Relaxed structures from a DFT study of interstitial H in amorphous In-Ga-Zn oxide (In:Ga:Zn = 3:2:1)

They can include metastable forms and reference structures, such as a clean host or a free molecule. Learned potentials proposed many of the starting structures, and made any amorphous part.

A periodic cell (Ga24HIn36O102Zn12, charge -1), relaxed in r2SCAN:
175
Lattice="13.0718 0 0 0 13.0718 0 0 0 13.0718" pbc="T T T"
O 6.165 2.125 0.068
In 1.013 6.584 0.095
O 2.217 10.585 0.315
In 2.264 12.681 0.258
O 9.009 1.468 0.362
O 3.598 2.589 0.354
O 4.452 12.938 0.374
In 12.639 2.585 0.46
O 9.368 6.591 0.466
Ga 5.934 8.796 0.479
O 11.014 3.819 0.562
Ga 10.961 5.65 0.58
Zn 9.674 8.476 0.625
O 7.793 9.164 0.673
Zn 9.165 3.348 0.8
O 6.481 6.274 0.897
Ga 4.838 1.508 1.212
Ga 2.359 3.684 1.219
O 3.028 5.477 1.224
Ga 1.05 9.468 1.202
O 11.736 0.859 1.271
Ga 5.518 11.703 1.339
O 7.262 12.248 1.412
O 12.652 10.615 1.665
O 0.925 7.71 1.778
O 0.579 3.246 2.222
O 1.973 0.217 2.254
O 11.569 6.019 2.278
O 5.635 8.89 2.304
O 8.568 4.011 2.528
O 4.281 11.248 2.543
O 9.819 9.035 2.551
In 7.155 5.525 2.723
O 5.125 1.136 2.972
O 3.015 3.407 2.987
In 7.653 9.103 3.047
O 1.974 9.82 2.994
Ga 11.411 0.676 3.086
O 10.278 12.316 3.094
Zn 8.296 12.693 3.056
Ga 3.98 9.376 3.166
In 11.228 10.402 3.233
In 1.159 11.723 3.348
In 3.391 5.608 3.442
In 12.602 4.636 3.493
O 8.292 7.03 3.498
O 11.024 2.441 3.627
O 3.313 7.662 3.605
In 1.476 1.929 3.708
O 5.463 4.885 3.696
In 10.484 7.185 3.707
Ga 9.236 2.903 3.803
O 8.168 1.398 3.9
In 1.155 7.947 3.895
O 7.626 11.077 3.896
O 12.995 0.52 4.063
O 1.25 5.809 4.147
O 12.128 8.549 4.119
In 4.271 12.466 4.199
In 4.563 2.754 4.293
O 12.633 11.168 4.629
O 4.417 10.105 4.819
O 3.114 1.3 4.875
O 11.247 5.451 4.864
O 0.307 3.294 5.123
O 7.281 8.871 5.186
O 2.363 11.765 5.163
O 3.507 4.578 5.417
O 9.425 3.151 5.672
Zn 8.017 7.184 5.667
Ga 7.878 10.619 5.656
O 9.906 7.523 5.846
In 7.617 1.689 5.893
In 11.502 2.524 5.851
O 5.855 2.887 5.911
Zn 12.566 9.594 5.881
Zn 2.767 9.928 5.877
Ga 12.684 12.647 5.896
In 5.508 5.139 6.003
O 1.294 8.705 6.017
Zn 5.488 9.039 5.973
O 11.044 0.475 6.095
In 1.524 4.877 6.091
O 7.542 5.425 6.098
O 5.045 7.179 6.215
O 9.612 10.444 6.232
O 4.969 12.847 6.164
O 7.907 12.689 6.36
Ga 11.359 6.401 6.465
In 2.846 0.112 6.675
O 0.815 0.698 6.772
O 12.321 11.238 7.134
O 13.023 5.751 7.153
O 11.934 8.198 7.194
O 6.665 10.493 7.23
In 9.944 12.21 7.276
Ga 6.283 12.303 7.288
In 8.733 4.39 7.388
O 3.874 9.285 7.446
In 9.999 8.844 7.646
O 8.042 2.452 7.806
O 10.417 5.509 7.844
Ga 4.189 7.325 7.823
O 11.944 2.705 7.95
O 2.047 3.972 7.911
O 4.895 5.247 8.102
In 0.708 7.832 8.067
O 3.146 1.495 8.215
O 2.481 6.768 8.202
In 0.927 2.201 8.251
O 8.147 8.117 8.27
In 4.022 3.349 8.373
O 2.902 11.965 8.475
O 6.562 0.048 8.893
Ga 3.661 10.356 8.914
O 10.377 10.584 8.928
O 9.409 0.197 8.982
In 11.987 4.775 9.041
Ga 12.201 11.076 8.966
Ga 6.99 1.82 9.153
In 6.759 9.368 9.157
O 5.373 7.756 9.252
O 8.002 4.995 9.381
In 10.845 1.544 9.541
O 5.71 3.058 9.534
O 12.225 12.864 9.496
O 0.107 6.556 9.74
Zn 8.757 6.862 9.698
O 0.049 9.624 9.658
Ga 2.991 0.293 9.777
In 2.023 5.399 9.834
O 10.387 7.87 9.845
O 5.252 10.7 9.809
In 5.927 5.667 9.949
Zn 8.098 12.258 9.938
O 10.435 3.551 10.007
O 1.324 1.189 10.085
O 0.459 3.756 10.063
O 2.782 9.245 10.086
O 3.071 3.471 10.53
Ga 8.754 3.825 10.646
Zn 9.795 9.627 10.586
O 8.029 10.393 10.625
O 4.497 0.876 10.708
O 8.015 2.094 10.717
O 3.839 6.11 10.75
Zn 4.061 8.053 10.793
Ga 13.044 0.245 11.15
O 7.372 6.961 11.124
In 12.126 7.928 11.064
O 2.792 12.063 11.23
Ga 1.531 2.781 11.316
In 1.499 10.266 11.338
In 5.041 12.056 11.42
In 4.836 2.804 11.54
O 11.482 1.269 11.639
O 7.17 12.709 11.655
O 5.783 4.652 11.83
H 1.978 6.273 11.778
O 0.015 11.685 11.95
O 8.516 4.372 12.349
O 10.748 9.234 12.266
Ga 7.551 1.281 12.369
O 12.135 6.296 12.434
O 0.562 8.696 12.406
O 1.021 1.26 12.53
O 4.636 7.962 12.637
Ga 7.79 6.045 12.65
O 1.148 3.899 12.82
In 7.994 11.088 12.817
O 9.99 11.82 12.79
In 4.53 5.899 12.891
O 5.72 10.595 12.893
Ga 10.49 0.471 13.04
Zn 11.702 10.792 12.988

A periodic cell (Ga24HIn36O102Zn12, charge -1), relaxed in HSE06:
175
Lattice="13.0718 0 0 0 13.0718 0 0 0 13.0718" pbc="T T T"
O 6.138 2.119 0.061
In 0.962 6.625 0.065
In 2.195 12.662 0.249
O 8.999 1.487 0.333
O 3.586 2.606 0.34
O 2.235 10.571 0.322
O 9.381 6.606 0.447
O 4.406 12.939 0.389
In 12.642 2.608 0.478
O 11.027 3.841 0.536
Ga 10.972 5.67 0.546
Ga 5.937 8.852 0.483
Zn 9.672 8.496 0.593
O 7.795 9.203 0.667
Zn 9.181 3.359 0.8
O 6.511 6.2 0.911
Ga 4.805 1.513 1.198
Ga 2.373 3.711 1.214
O 3.099 5.467 1.238
Ga 1.061 9.468 1.208
O 11.718 0.889 1.267
Ga 5.505 11.737 1.346
O 7.254 12.25 1.429
O 12.656 10.595 1.674
O 0.955 7.704 1.766
O 1.928 0.18 2.246
O 0.566 3.243 2.233
O 11.593 6.024 2.242
O 5.651 8.891 2.305
O 8.584 3.988 2.547
O 9.829 9.02 2.545
O 4.319 11.249 2.584
In 7.17 5.493 2.736
O 5.089 1.147 2.959
O 2.996 3.394 2.982
In 7.665 9.082 3.042
O 1.982 9.812 2.999
Ga 11.427 0.645 3.077
O 10.298 12.289 3.086
Zn 8.31 12.667 3.074
Ga 3.991 9.368 3.176
In 11.241 10.38 3.227
In 3.419 5.605 3.431
In 1.157 11.697 3.375
In 12.611 4.649 3.477
O 8.308 7.01 3.483
O 3.322 7.649 3.584
In 1.458 1.901 3.679
O 11.017 2.384 3.655
O 5.473 4.894 3.706
In 10.503 7.188 3.671
Ga 9.246 2.874 3.817
O 8.168 1.383 3.914
In 1.174 7.918 3.869
O 7.671 11.033 3.905
O 12.992 0.496 4.077
O 1.266 5.783 4.126
O 12.146 8.533 4.103
In 4.239 12.492 4.196
In 4.537 2.752 4.283
O 12.622 11.15 4.634
O 11.243 5.477 4.811
O 4.406 10.069 4.833
O 3.09 1.292 4.861
O 0.276 3.268 5.097
O 7.274 8.833 5.179
O 2.365 11.755 5.176
O 3.517 4.562 5.398
Zn 8.045 7.149 5.631
O 9.449 3.127 5.687
Ga 7.872 10.562 5.659
O 9.916 7.531 5.845
In 7.595 1.707 5.883
In 11.509 2.454 5.856
O 5.855 2.887 5.858
Zn 12.608 9.565 5.878
Zn 2.772 9.909 5.896
Ga 12.705 12.592 5.94
In 1.526 4.781 6.031
In 5.507 5.117 6.017
O 1.322 8.633 5.977
Zn 5.479 8.993 5.96
O 7.538 5.409 6.115
O 4.949 12.845 6.147
O 11.071 0.414 6.174
O 5.032 7.147 6.238
O 9.6 10.458 6.254
Ga 11.343 6.384 6.43
O 7.883 12.721 6.356
In 2.845 0.114 6.681
O 0.823 0.698 6.768
O 13.044 5.735 7.06
O 11.942 8.179 7.194
O 6.662 10.503 7.215
O 12.533 11.163 7.163
In 9.84 12.236 7.288
Ga 6.267 12.308 7.265
In 8.737 4.381 7.392
O 3.864 9.271 7.477
In 10.014 8.85 7.647
O 7.997 2.471 7.789
O 10.454 5.459 7.807
O 2.016 3.946 7.879
Ga 4.208 7.317 7.853
In 0.724 7.633 7.893
O 11.963 2.686 7.953
O 4.905 5.232 8.12
O 3.142 1.5 8.218
In 0.932 2.18 8.248
O 2.519 6.742 8.265
O 8.153 8.169 8.286
In 3.969 3.375 8.426
O 2.926 11.977 8.48
O 6.548 0.061 8.865
Ga 3.652 10.358 8.935
O 10.381 10.627 8.87
O 9.391 0.22 9.003
In 11.986 4.75 9.041
Ga 12.203 11.102 8.959
Ga 6.961 1.832 9.14
In 6.752 9.396 9.158
O 5.387 7.763 9.271
O 8.014 5.007 9.373
In 10.851 1.534 9.541
O 5.672 3.045 9.534
O 12.222 12.876 9.524
O 0.09 6.562 9.684
Zn 8.739 6.903 9.707
Ga 2.984 0.303 9.78
O 10.382 7.911 9.819
O 5.249 10.713 9.821
In 2.007 5.434 9.901
O 13.03 9.739 9.855
Zn 8.053 12.29 9.95
O 10.424 3.536 9.979
In 5.926 5.674 9.962
O 1.319 1.214 10.091
O 0.467 3.807 10.083
O 2.787 9.282 10.135
O 3.057 3.494 10.539
Ga 8.749 3.827 10.632
Zn 9.807 9.68 10.557
O 8.029 10.42 10.62
O 4.482 0.878 10.72
O 7.98 2.113 10.704
O 3.837 6.124 10.782
Zn 4.059 8.066 10.813
In 12.136 7.99 11.009
O 7.373 6.94 11.134
Ga 13.043 0.279 11.165
O 2.773 12.081 11.236
Ga 1.519 2.812 11.333
In 1.478 10.288 11.363
In 5.008 12.065 11.436
In 4.823 2.807 11.539
O 11.471 1.282 11.63
O 7.144 12.726 11.671
O 5.772 4.646 11.813
H 1.994 6.286 11.811
O 0.089 11.792 12.091
O 10.749 9.273 12.245
O 8.534 4.373 12.335
Ga 7.534 1.307 12.358
O 12.112 6.342 12.381
O 0.553 8.706 12.423
O 1.013 1.322 12.53
O 4.699 7.954 12.638
Ga 7.804 6.035 12.656
O 1.143 3.937 12.843
In 7.992 11.127 12.826
O 9.986 11.845 12.794
In 4.571 5.906 12.906
O 5.71 10.63 12.903
Ga 10.484 0.495 13.031
Zn 11.714 10.816 12.984

A periodic cell (Ga24HIn36O102Zn12, charge -1), relaxed in r2SCAN:
175
Lattice="13.0718 0 0 0 13.0718 0 0 0 13.0718" pbc="T T T"
O 3.502 2.623 0.244
In 2.236 12.781 0.239
O 8.947 1.564 0.317
O 2.041 10.693 0.315
In 12.554 2.638 0.397
O 9.419 6.647 0.364
O 10.938 3.882 0.481
Ga 11.027 5.712 0.544
O 4.39 12.962 0.539
Zn 9.617 8.551 0.612
O 6.511 5.844 0.749
Ga 5.744 8.996 0.698
Zn 9.071 3.455 0.808
O 7.702 9.237 0.826
Ga 0.855 9.468 1.049
Ga 4.842 1.662 1.124
O 11.667 0.898 1.216
Ga 2.285 3.683 1.165
O 2.926 5.506 1.206
O 12.469 10.539 1.521
O 7.164 12.286 1.503
Ga 5.369 11.727 1.625
O 1.007 7.74 1.688
O 4.584 9.947 1.926
O 1.907 0.31 2.219
O 0.522 3.243 2.158
O 11.596 6.029 2.255
O 8.485 4.051 2.547
O 6.051 7.922 2.528
O 9.894 9.023 2.541
H 2.705 9.992 2.46
In 7.087 5.68 2.712
O 5.4 1.665 2.803
O 2.949 3.448 2.939
O 1.829 9.951 2.9
Ga 11.388 0.7 3.035
In 7.814 9.018 3.099
O 10.263 12.333 3.106
Zn 8.252 12.681 3.078
In 11.261 10.448 3.222
In 3.305 5.519 3.436
Ga 4.614 8.732 3.363
In 12.558 4.611 3.459
In 1.264 11.901 3.476
O 10.964 2.455 3.586
O 8.464 6.941 3.562
O 3.262 7.566 3.616
In 1.451 1.982 3.697
O 5.429 4.969 3.74
In 10.574 7.196 3.707
Ga 9.164 2.921 3.788
In 1.139 7.921 3.817
O 7.65 11.01 3.915
O 8.149 1.379 3.97
O 12.948 0.576 4.064
O 1.2 5.793 4.118
O 12.18 8.591 4.096
In 4.688 12.057 4.181
In 4.532 2.765 4.268
O 12.71 11.193 4.61
O 4.607 9.886 4.785
O 3.035 1.457 4.931
O 11.295 5.503 4.872
O 0.254 3.302 5.085
O 2.602 11.663 5.113
O 7.355 8.823 5.238
O 3.471 4.595 5.446
O 9.435 3.175 5.642
Zn 8.112 7.121 5.644
Ga 7.924 10.587 5.682
In 11.475 2.478 5.798
Zn 2.876 9.81 5.824
In 7.478 1.642 5.894
In 5.482 5.249 5.929
O 9.955 7.566 5.884
O 1.363 8.647 5.939
Zn 12.658 9.583 5.871
Ga 12.659 12.621 5.941
O 11.032 0.442 6.143
O 5.66 2.902 6.088
In 1.462 4.848 6.062
O 7.508 5.426 6.152
O 5.001 7.246 6.239
Zn 5.65 9.063 6.234
O 9.663 10.458 6.24
O 5.049 12.786 6.166
O 7.892 12.644 6.376
Ga 11.393 6.433 6.482
In 2.925 0.1 6.569
O 0.861 0.63 6.734
O 12.406 11.17 7.124
O 13.031 5.74 7.183
O 11.981 8.211 7.195
In 8.778 4.34 7.319
O 6.727 10.434 7.308
In 9.881 12.223 7.313
Ga 6.298 12.228 7.36
O 3.91 9.281 7.481
O 8.042 2.406 7.741
In 10.009 8.861 7.656
O 2.094 3.942 7.849
O 10.397 5.549 7.842
O 11.965 2.691 7.876
In 4.158 3.285 7.917
Ga 4.158 7.314 7.868
O 3.17 1.479 8.149
O 4.854 5.311 8.076
In 0.705 7.865 8.15
In 0.97 2.164 8.197
O 8.118 8.126 8.326
O 2.473 6.804 8.354
O 2.959 11.964 8.444
O 6.567 0.029 8.919
Ga 3.705 10.371 8.943
O 10.385 10.606 8.931
Ga 12.213 11.079 8.948
O 9.379 0.198 9.019
In 11.984 4.755 8.984
Ga 6.981 1.807 9.105
O 8.073 4.952 9.299
O 5.668 3.043 9.361
O 5.207 7.659 9.445
In 6.743 9.251 9.401
O 12.234 12.901 9.39
In 10.856 1.541 9.46
Zn 8.9 6.8 9.595
O 0.061 9.608 9.621
Ga 3.014 0.295 9.72
In 6.112 5.678 9.748
In 1.956 5.301 9.787
O 0.076 6.513 9.756
O 10.439 7.907 9.801
O 5.285 10.704 9.846
O 10.456 3.54 9.943
O 0.4 3.683 9.999
Zn 8.084 12.249 10
O 1.344 1.172 10.052
O 2.786 9.297 10.106
O 2.976 3.533 10.484
O 8.007 2.117 10.64
Ga 8.798 3.802 10.604
Zn 9.788 9.639 10.585
O 4.485 0.872 10.692
O 8.031 10.39 10.703
O 7.483 6.96 11.006
Zn 3.826 7.993 10.977
Ga 13.009 0.27 11.079
In 12.137 7.92 11.07
O 2.774 12.109 11.241
Ga 1.494 2.787 11.291
In 4.751 2.862 11.344
In 1.475 10.337 11.301
O 5.357 4.864 11.459
O 2.72 6.387 11.534
In 5.024 12.09 11.496
O 11.434 1.276 11.577
O 7.151 12.77 11.669
O 12.955 11.665 11.777
O 10.741 9.221 12.243
Ga 7.505 1.371 12.303
O 8.433 4.371 12.263
O 0.659 8.644 12.309
O 12.282 6.305 12.445
O 0.939 1.309 12.489
Ga 7.844 6.092 12.574
O 4.797 7.93 12.651
O 1.087 3.989 12.759
O 9.887 11.883 12.759
O 6.068 2.248 12.912
O 5.743 10.717 12.898
Zn 11.572 10.879 12.902
In 7.882 11.162 12.915
Ga 10.406 0.535 12.987
In 4.534 5.911 12.988
In 1.219 6.545 13.046

A periodic cell (Ga24HIn36O102Zn12, charge -1), relaxed in HSE06:
175
Lattice="13.0718 0 0 0 13.0718 0 0 0 13.0718" pbc="T T T"
O 3.526 2.657 0.248
O 8.961 1.561 0.27
O 9.443 6.624 0.336
O 2.012 10.736 0.307
In 2.263 12.8 0.251
In 12.566 2.617 0.407
O 10.964 3.878 0.476
Ga 11.057 5.705 0.538
Zn 9.605 8.531 0.617
O 4.4 12.996 0.556
Ga 5.756 9.027 0.714
O 6.545 5.83 0.773
O 7.719 9.271 0.813
Zn 9.114 3.424 0.854
Ga 4.865 1.698 1.124
Ga 2.288 3.714 1.133
Ga 0.84 9.521 1.06
O 11.663 0.888 1.204
O 2.929 5.537 1.177
O 12.422 10.529 1.495
O 7.181 12.294 1.525
Ga 5.389 11.754 1.602
O 1.025 7.801 1.699
O 4.559 10.021 1.91
O 1.911 0.327 2.224
O 0.487 3.274 2.158
O 11.581 6.049 2.25
H 2.691 10.072 2.439
O 6.039 8.015 2.488
O 8.476 3.946 2.611
O 9.888 9.013 2.56
In 7.126 5.579 2.727
O 5.397 1.78 2.806
O 2.895 3.51 2.918
O 1.828 10.029 2.897
Ga 11.394 0.665 3.026
In 7.817 9.002 3.107
O 10.269 12.303 3.116
Zn 8.258 12.658 3.127
In 11.282 10.443 3.221
Ga 4.597 8.796 3.33
In 12.579 4.673 3.45
In 3.286 5.58 3.416
O 8.449 6.913 3.543
In 1.31 11.96 3.541
O 10.893 2.35 3.611
O 3.263 7.617 3.574
In 1.413 2.014 3.665
O 5.412 5.01 3.732
In 10.572 7.219 3.709
In 1.142 7.963 3.816
Ga 9.124 2.848 3.923
O 7.654 10.976 3.931
O 12.957 0.59 4.054
O 8.07 1.339 4.123
O 1.198 5.841 4.106
O 12.174 8.625 4.085
In 4.444 2.844 4.234
In 4.728 12.056 4.185
O 12.742 11.216 4.616
O 11.358 5.598 4.846
O 4.621 9.902 4.79
O 2.995 1.497 4.901
O 0.238 3.33 5.055
O 7.362 8.8 5.245
O 2.685 11.703 5.152
O 3.425 4.681 5.398
Zn 8.118 7.081 5.631
O 9.615 3.301 5.665
Ga 7.926 10.562 5.7
In 11.516 2.429 5.788
Zn 2.89 9.815 5.846
In 7.037 1.423 5.88
In 5.44 5.26 5.93
O 9.942 7.557 5.9
O 1.38 8.653 5.888
Zn 12.68 9.568 5.871
In 1.438 4.862 6.047
Ga 12.688 12.582 5.997
O 5.482 2.946 6.091
O 7.467 5.399 6.146
O 11.075 0.402 6.192
Zn 5.643 9.011 6.212
O 5.223 12.973 6.153
O 4.95 7.233 6.266
O 9.664 10.445 6.268
O 7.871 12.52 6.415
Ga 11.368 6.413 6.498
In 2.962 0.174 6.551
O 0.89 0.627 6.734
O 12.515 11.117 7.148
O 13.014 5.712 7.197
O 11.984 8.185 7.188
In 8.733 4.265 7.28
O 6.66 10.368 7.326
In 9.845 12.231 7.305
Ga 6.288 12.148 7.435
O 3.885 9.27 7.506
O 7.869 2.342 7.566
In 10.021 8.854 7.658
O 2.091 3.941 7.817
O 10.367 5.505 7.839
O 12.001 2.653 7.874
In 4.139 3.314 7.95
Ga 4.135 7.314 7.905
O 4.846 5.322 8.1
O 3.177 1.496 8.153
In 0.99 2.168 8.194
In 0.66 7.836 8.196
O 8.137 8.137 8.348
O 2.446 6.822 8.408
O 3.085 11.998 8.407
O 6.571 0.017 8.941
O 10.402 10.599 8.921
O 9.392 0.214 9.008
In 11.973 4.715 8.955
Ga 3.721 10.374 8.956
Ga 12.225 11.049 8.954
Ga 6.968 1.809 9.065
O 8.063 4.887 9.269
In 10.904 1.51 9.444
O 5.652 3.034 9.369
In 6.749 9.246 9.401
O 12.259 12.879 9.375
Zn 8.916 6.756 9.548
O 5.221 7.655 9.459
O 0.07 9.563 9.618
Ga 3.034 0.297 9.716
In 1.927 5.307 9.821
In 6.122 5.66 9.755
O 0.042 6.483 9.77
O 10.45 7.884 9.798
O 5.306 10.705 9.848
O 10.46 3.496 9.919
O 1.355 1.166 10.041
O 0.408 3.682 9.984
Zn 8.111 12.262 10.019
O 2.819 9.334 10.149
O 2.967 3.54 10.48
O 7.995 2.113 10.593
Ga 8.813 3.78 10.597
Zn 9.776 9.606 10.567
O 4.484 0.879 10.708
O 8.034 10.39 10.689
O 7.513 6.877 10.992
Zn 3.844 7.991 10.986
Ga 13.027 0.244 11.07
In 12.129 7.906 11.084
O 2.79 12.11 11.232
Ga 1.49 2.766 11.274
In 4.741 2.873 11.345
In 1.481 10.342 11.311
O 5.336 4.876 11.465
O 2.709 6.408 11.541
In 5.041 12.098 11.479
O 11.456 1.249 11.557
O 12.93 11.622 11.71
O 7.161 12.776 11.679
O 10.727 9.195 12.232
Ga 7.513 1.393 12.268
O 8.456 4.32 12.268
O 0.648 8.67 12.317
O 0.948 1.267 12.479
O 12.333 6.32 12.476
Ga 7.87 6.04 12.575
O 1.081 3.927 12.747
O 4.819 7.942 12.672
O 9.885 11.887 12.74
O 6.075 2.252 12.89
O 5.755 10.746 12.898
Zn 11.555 10.858 12.864
In 7.892 11.184 12.928
Ga 10.417 0.53 12.964
In 4.572 5.932 13.008
In 1.25 6.639 13.057
